Relaxed structures from a DFT study of the aqueous cleavage of the Si-O bond of Si(OH)2F-OH by F⁻; 3 further explicit waters

They can include metastable forms and fragments. Learned potentials proposed many of the starting structures.

The products' complex (2 F, 9 H, 6 O and 1 Si atoms, charge -1, singlet), relaxed in B3LYP-D4 in a continuum of water:
18
pbc="F F F"
O -2.248 -2.022 0.269
Si -1.432 -0.566 0.14
O -0.527 0.012 1.438
F -2.824 0.309 0.704
O 2.098 0.771 1.636
F -0.055 -1.416 -0.412
O -1.45 0.296 -1.304
O 0.896 1.491 -2.276
O 2.48 -0.397 -0.857
H -3.155 -1.921 0.59
H -1.038 0.58 2.033
H 1.155 0.474 1.599
H 2.487 0.278 2.375
H -2.173 0.938 -1.353
H 0.049 1.101 -1.966
H 1.569 0.918 -1.849
H 1.64 -0.893 -0.788
H 2.529 0.046 0.022

The reactants' complex (2 F, 9 H, 6 O and 1 Si atoms, charge -1, singlet), relaxed in B3LYP-D4 in a continuum of water:
18
pbc="F F F"
O -1.435 1.642 0.291
Si -1.431 0.373 1.303
O -0.074 0.258 2.187
F -2.604 0.676 2.367
O -1.85 -1.023 0.588
F 1.548 -0.397 -1.405
O -0.734 -1.524 -1.76
O 0.779 2.035 -1.103
O 1.94 -1.033 1.055
H -0.598 1.834 -0.228
H 0.696 -0.253 1.798
H -1.467 -1.222 -0.318
H -1.184 -1.062 -2.484
H 0.165 -1.083 -1.68
H 1.455 2.498 -0.586
H 1.132 1.105 -1.234
H 1.82 -0.828 0.079
H 1.842 -1.994 1.13

An intermediate (2 F, 9 H, 6 O and 1 Si atoms, charge -1, singlet), relaxed in B3LYP-D4 in a continuum of water:
18
pbc="F F F"
O -0.005 -2.943 -0.923
Si 0.472 -1.35 -0.737
O 1.75 -0.962 0.285
F -0.604 -1.147 0.598
O -0.352 -0.119 -1.541
F 1.543 -1.538 -2.069
O 1.61 1.284 1.963
O -1.232 1.203 1.906
O -1.48 2.219 -0.671
H -0.672 -3.223 -0.28
H 2.61 -0.976 -0.159
H 0.006 0.058 -2.423
H 0.637 1.387 2.035
H 1.706 0.496 1.385
H -1.406 1.704 1.076
H -1.089 0.296 1.571
H -2.387 2.246 -1.011
H -1.106 1.366 -1.007

An intermediate (2 F, 9 H, 6 O and 1 Si atoms, charge -1, singlet), relaxed in B3LYP-D4 in a continuum of water:
18
pbc="F F F"
O -1.328 0.48 -0.84
Si 0.049 0.928 -1.593
O 0.947 2.246 -1.12
F -0.761 1.781 -2.806
O 1.163 -0.032 -0.363
F 0.669 -0.109 -2.703
O 0.244 -2.476 -0.001
O -1.302 -0.928 1.332
O 0.63 0.539 2.152
H -1.331 -0.073 0.019
H 0.693 3.066 -1.568
H 0.937 -1.012 -0.305
H 0.788 -3.019 0.589
H -0.44 -2.008 0.6
H -0.218 -0.006 1.975
H -2.152 -1.121 1.75
H 1.08 0.294 0.588
H 0.333 1.451 2.294
